Relaxed crystal structures

Li2Zn2W2O9 (P-3c1), relaxed in r2SCAN:
{"group": "P-3c1", "cell": {"a": 5.142, "c": 14.139}, "sites": [["Li", "4d", "1/3", "2/3", 0.0154], ["Zn", "4d", "1/3", "2/3", 0.3041], ["W", "4c", 0, 0, 0.1399], ["O", "6f", 0.2817, 0, 0.25], ["O", "12g", 0.0264, 0.3306, 0.9119]]}

Li2Zn2W2O9 (P21/c), no spin, relaxed in r2SCAN:
{"group": "P2_1/c", "cell": {"a": 8.881, "b": 5.107, "c": 16.503, "beta": 122.11}, "sites": [["Li", "4e", 0.1243, 0.003, 0.2914], ["Li", "4e", 0.1456, 0.5023, 0.4887], ["Zn", "4e", 0.344, 0.5006, 0.0162], ["Zn", "4e", 0.3703, 0.5042, 0.7035], ["W", "4e", 0.132, 0.0004, 0.6422], ["W", "4e", 0.348, 0.5019, 0.3582], ["O", "4e", 0.0869, 0.1403, 0.4196], ["O", "4e", 0.0993, 0.1825, 0.0888], ["O", "4e", 0.1128, 0.1346, 0.7514], ["O", "4e", 0.2426, 0.6743, 0.0901], ["O", "4e", 0.246, 0.7202, 0.7494], ["O", "4e", 0.2617, 0.6727, 0.4196], ["O", "4e", 0.393, 0.1462, 0.7516], ["O", "4e", 0.4088, 0.1822, 0.4177], ["O", "4e", 0.4339, 0.1546, 0.0915]]}
